Relaxed structures: Pnma MoO3(100) on P42/mnm MgH2(110)

5 cells of MoO3(100) on 4 of MgH2(110), with [012] along [1-12]; the film is strained by +4.3% and +0.7% in the plane and −3.6% along its normal. The learned potential PET-MAD placed the film on the substrate, for up to three pairs of terminations. DFT then relaxed up to 6 Å on each side of the interface, with the rest of the substrate held and the rest of the film rigid, and the same atoms of each slab alone.

The interface (96 H, 48 Mg, 30 Mo and 90 O atoms), relaxed in r2SCAN+rVV10:
264
Lattice="5.9754 6.3181 0 -5.9754 6.3181 0 0 0 51.84" pbc="T T F"
H -5.964 6.309 6.634
H -2.976 6.309 6.634
H 0.012 6.309 6.634
H 2.999 6.309 6.634
Mg -4.472 6.31 7.73
Mg -1.484 6.31 7.73
Mg 1.504 6.31 7.73
Mg 4.491 6.31 7.73
H -1.491 4.335 7.844
H 1.497 4.335 7.844
H -1.491 10.653 7.844
H 1.497 10.653 7.844
H -1.49 1.965 7.865
H 1.497 1.965 7.865
H -1.49 8.283 7.865
H 1.497 8.283 7.865
Mg 0.005 3.152 8.091
Mg -2.983 9.47 8.091
Mg 0.005 9.47 8.091
Mg 2.992 9.47 8.091
H -2.987 6.309 9.148
H 0.001 6.309 9.148
H 2.989 6.309 9.148
H 0.001 12.627 9.148
H -2.986 3.158 9.934
H 0.001 3.158 9.934
H -2.986 9.476 9.934
H 0.001 9.476 9.934
H -4.481 5.068 11.137
H -1.493 5.068 11.137
H 1.495 5.068 11.137
H 4.482 5.068 11.137
Mg -2.986 6.312 11.063
Mg 0.002 6.312 11.063
Mg 2.99 6.312 11.063
H -4.481 7.557 11.131
H -1.493 7.557 11.131
H 1.495 7.557 11.131
H 4.482 7.557 11.131
Mg 0.002 12.63 11.063
Mg -1.494 3.153 11.169
Mg 1.494 3.153 11.169
Mg -1.494 9.471 11.169
Mg 1.494 9.471 11.169
H -2.988 3.159 12.347
H 0 3.159 12.347
H 2.988 3.159 12.347
H 0 9.477 12.347
H 0 0 13.039
H -2.988 6.318 13.039
H 0 6.318 13.039
H 2.988 6.318 13.039
H -1.494 1.926 14.272
H 1.494 1.926 14.272
Mg -2.988 3.159 14.272
Mg 0 3.159 14.272
Mg 2.988 3.159 14.272
H -1.494 4.392 14.272
H 1.494 4.392 14.272
Mg -4.481 6.318 14.272
Mg -1.494 6.318 14.272
Mg 1.494 6.318 14.272
Mg 4.481 6.318 14.272
H -1.494 8.244 14.272
H 1.494 8.244 14.272
Mg 0 9.477 14.272
H -1.494 10.71 14.272
H 1.494 10.71 14.272
H 0 0 15.506
H -2.988 6.318 15.506
H 0 6.318 15.506
H 2.988 6.318 15.506
H -2.988 3.159 16.198
H 0 3.159 16.198
H 2.988 3.159 16.198
H 0 9.477 16.198
Mg 0 0 17.431
Mg -1.494 3.159 17.431
Mg 1.494 3.159 17.431
H -4.481 5.085 17.431
H -1.494 5.085 17.431
H 1.494 5.085 17.431
H 4.481 5.085 17.431
Mg -2.988 6.318 17.431
Mg 0 6.318 17.431
Mg 2.988 6.318 17.431
H -4.481 7.551 17.431
H -1.494 7.551 17.431
H 1.494 7.551 17.431
H 4.481 7.551 17.431
Mg -1.494 9.477 17.431
Mg 1.494 9.477 17.431
H -2.988 3.159 18.665
H 0 3.159 18.665
H 2.988 3.159 18.665
H 0 9.477 18.665
H 0 0 19.357
H -2.988 6.318 19.357
H 0 6.318 19.357
H 2.988 6.318 19.357
H -1.518 1.922 20.539
H -1.513 8.248 20.548
H 1.508 1.926 20.571
Mg -0.012 3.14 20.566
H -1.495 4.404 20.587
H 1.483 4.389 20.591
Mg -4.486 6.325 20.619
Mg -1.516 6.331 20.557
Mg 1.483 6.317 20.553
Mg 4.492 6.326 20.575
H 1.495 8.238 20.562
Mg -2.982 9.48 20.609
Mg -0.007 9.461 20.633
Mg 2.975 9.482 20.592
H -1.487 10.719 20.608
H 1.476 10.723 20.604
H -0.052 6.45 21.748
H 2.983 6.27 21.754
H -0.003 0.1 21.859
H -2.981 6.361 21.874
H -0.064 3.019 22.448
H 2.95 9.478 22.492
H -2.942 9.427 22.586
H -0.018 9.369 22.562
H 1.273 5.064 23.292
Mg 2.928 6.033 23.589
Mg -0.047 6.354 23.599
Mg 1.404 3.2 23.69
H -1.459 5.088 23.721
H 4.607 5.124 23.71
H 4.276 7.468 23.746
Mg -0.038 0.164 23.814
Mg -1.54 3.11 23.766
H -4.574 5.15 23.78
Mg -3.009 6.225 23.818
H 1.529 7.399 23.781
Mg 1.52 9.451 23.846
H -4.388 7.58 23.94
H -1.511 7.536 24.041
Mg -1.469 9.546 23.966
H 2.74 4.193 24.712
H -0.029 2.921 24.861
H -2.935 3.327 24.956
H 0.096 9.642 24.99
O 0.426 5.043 26.003
O -3.083 6.006 25.97
O 5.412 6.912 25.992
O -1.915 9.452 26.098
O 1.538 8.121 26.157
Mo -0.653 0.977 27.647
O -0.128 2.632 27.672
Mo 0.519 4.849 27.671
Mo -3.066 6.032 27.669
O 2.254 10.222 27.707
O 4.624 5.138 27.82
Mo 1.714 8.56 27.76
Mo -1.889 9.815 27.761
O -2.53 7.648 27.97
O 2.186 3.882 28.128
O -1.375 5.123 28.148
O 1.066 6.423 28.119
O 3.471 7.655 28.136
O -4.928 6.386 28.158
O -0.148 8.938 28.248
O -3.186 5.66 29.923
O 5.211 6.962 29.888
O -2 9.472 29.93
O 0.386 4.401 29.95
O 1.628 8.225 29.96
O 1.577 1.87 30.228
O -2.004 3.121 30.229
O 2.796 5.657 30.234
O -0.813 6.912 30.245
O 0.371 10.72 30.244
Mo 2.078 3.521 30.424
Mo -1.486 4.769 30.425
Mo -5.056 6.036 30.422
Mo 3.326 7.301 30.423
Mo -0.288 8.556 30.424
O 2.169 3.713 32.081
O -1.416 4.977 32.081
O -5.001 6.24 32.081
O 3.364 7.504 32.081
O -0.221 8.768 32.081
O -0.213 2.438 32.574
O 4.568 4.965 32.574
O 0.983 6.229 32.574
O -2.603 7.493 32.574
O 2.178 10.02 32.574
Mo -0.27 2.263 34.241
Mo 4.51 4.79 34.241
Mo 0.925 6.054 34.241
Mo -2.661 7.318 34.241
Mo 2.12 9.845 34.241
O 0.379 4.426 34.433
O -3.206 5.69 34.433
O 5.16 6.953 34.433
O 1.574 8.217 34.433
O -2.011 9.481 34.433
O 1.61 1.905 34.723
O -1.975 3.169 34.723
O 2.805 5.696 34.723
O -0.78 6.96 34.723
O 0.415 10.751 34.723
O -0.161 2.582 36.495
O 4.619 5.109 36.495
O 1.034 6.373 36.495
O -2.552 7.637 36.495
O 2.229 10.164 36.495
O 2.256 3.864 36.782
O -1.329 5.128 36.782
O -4.914 6.392 36.782
O 3.451 7.655 36.782
O -0.134 8.919 36.782
Mo 1.725 2.231 36.973
Mo -1.861 3.495 36.973
Mo 2.92 6.022 36.973
Mo -0.665 7.286 36.973
Mo 0.53 11.076 36.973
O 1.66 2.043 38.637
O -1.925 3.307 38.637
O 2.855 5.834 38.637
O -0.73 7.098 38.637
O 0.465 10.889 38.637
O -0.729 0.774 39.143
O 0.466 4.565 39.143
O -3.119 5.829 39.143
O 1.661 8.356 39.143
O -1.924 9.62 39.143
Mo -0.664 0.966 40.805
Mo 0.531 4.757 40.805
Mo -3.054 6.021 40.805
Mo 1.727 8.548 40.805
Mo -1.859 9.811 40.805
O -0.144 2.609 40.997
O 4.636 5.136 40.997
O 1.051 6.4 40.997
O -2.535 7.663 40.997
O 2.246 10.191 40.997
O 2.225 3.848 41.284
O -1.36 5.112 41.284
O -4.945 6.376 41.284
O 3.42 7.639 41.284
O -0.165 8.903 41.284
O 0.412 4.419 43.074
O -3.173 5.683 43.074
O 5.192 6.946 43.074
O 1.607 8.21 43.074
O -1.978 9.474 43.074
O 1.58 1.865 43.389
O -2.005 3.129 43.389
O 2.775 5.656 43.389
O -0.81 6.92 43.389
O 0.385 10.711 43.389
Mo 2.113 3.511 43.564
Mo -1.472 4.774 43.564
Mo -5.057 6.038 43.564
Mo 3.308 7.302 43.564
Mo -0.277 8.565 43.564
O 2.186 3.722 45.215
O -1.399 4.986 45.215
O -4.984 6.249 45.215
O 3.381 7.513 45.215
O -0.204 8.777 45.215

The strained slab of Pnma MoO3(100) alone (30 Mo and 90 O atoms), relaxed in r2SCAN+rVV10:
120
Lattice="5.9754 6.3181 0 -5.9754 6.3181 0 0 0 33.6" pbc="T T F"
O 0.414 4.555 7.278
O -3.172 5.818 7.278
O 5.194 7.082 7.276
O 1.609 8.347 7.277
O -1.976 9.611 7.277
Mo -0.71 0.967 8.929
Mo 0.485 4.758 8.93
Mo -3.1 6.021 8.93
Mo 1.679 8.549 8.929
Mo -1.906 9.812 8.93
O -0.182 2.612 9.109
O 4.597 5.14 9.108
O 1.012 6.404 9.109
O -2.572 7.667 9.11
O 2.207 10.194 9.108
O 2.182 3.848 9.412
O -1.403 5.112 9.412
O -4.989 6.376 9.411
O 3.377 7.639 9.411
O -0.208 8.903 9.412
O 0.361 4.398 11.194
O -3.224 5.662 11.194
O 5.141 6.926 11.194
O 1.556 8.188 11.194
O -2.03 9.452 11.194
O 1.534 1.845 11.484
O -2.051 3.109 11.485
O 2.728 5.637 11.485
O -0.857 6.9 11.484
O 0.338 10.691 11.486
Mo 2.058 3.486 11.672
Mo -1.527 4.75 11.672
Mo -5.112 6.013 11.673
Mo 3.253 7.277 11.672
Mo -0.332 8.541 11.672
O 2.124 3.689 13.331
O -1.461 4.953 13.331
O -5.047 6.217 13.331
O 3.319 7.48 13.331
O -0.266 8.744 13.331
O -0.258 2.415 13.823
O 4.522 4.942 13.823
O 0.937 6.205 13.823
O -2.648 7.469 13.823
O 2.132 9.996 13.823
Mo -0.316 2.239 15.49
Mo 4.464 4.767 15.49
Mo 0.879 6.03 15.49
Mo -2.706 7.294 15.49
Mo 2.074 9.821 15.49
O 0.334 4.402 15.682
O -3.251 5.666 15.682
O 5.114 6.93 15.682
O 1.529 8.193 15.682
O -2.056 9.457 15.682
O 1.565 1.882 15.973
O -2.02 3.145 15.973
O 2.76 5.673 15.973
O -0.825 6.936 15.973
O 0.37 10.727 15.973
O -0.207 2.558 17.745
O 4.573 5.086 17.745
O 0.988 6.349 17.745
O -2.597 7.613 17.745
O 2.183 10.14 17.745
O 2.211 3.841 18.032
O -1.374 5.104 18.032
O -4.96 6.368 18.032
O 3.406 7.632 18.032
O -0.179 8.895 18.032
Mo 1.679 2.207 18.223
Mo -1.906 3.471 18.223
Mo 2.874 5.998 18.223
Mo -0.711 7.262 18.223
Mo 0.484 11.053 18.223
O 1.615 2.02 19.887
O -1.971 3.283 19.887
O 2.809 5.81 19.887
O -0.776 7.074 19.887
O 0.419 10.865 19.887
O 0.421 4.542 20.393
O -3.164 5.805 20.393
O 5.201 7.069 20.393
O 1.616 8.332 20.393
O -1.969 9.596 20.393
Mo -0.709 0.942 22.055
Mo 0.486 4.733 22.055
Mo -3.099 5.997 22.055
Mo 1.681 8.524 22.055
Mo -1.904 9.788 22.055
O -0.19 2.585 22.246
O 4.59 5.112 22.246
O 1.005 6.376 22.246
O -2.58 7.64 22.246
O 2.2 10.167 22.246
O 2.18 3.825 22.534
O -1.405 5.089 22.534
O -4.99 6.352 22.534
O 3.375 7.616 22.534
O -0.21 8.879 22.534
O 0.366 4.395 24.323
O -3.219 5.659 24.323
O 5.147 6.923 24.323
O 1.561 8.186 24.323
O -2.024 9.45 24.323
O 1.535 1.841 24.638
O -2.05 3.105 24.638
O 2.73 5.632 24.638
O -0.855 6.896 24.638
O 0.34 10.687 24.638
Mo 2.068 3.487 24.814
Mo -1.517 4.751 24.814
Mo -5.103 6.014 24.814
Mo 3.263 7.278 24.814
Mo -0.322 8.542 24.814
O 2.141 3.698 26.465
O -1.445 4.962 26.465
O -5.03 6.226 26.465
O 3.336 7.489 26.465
O -0.249 8.753 26.465
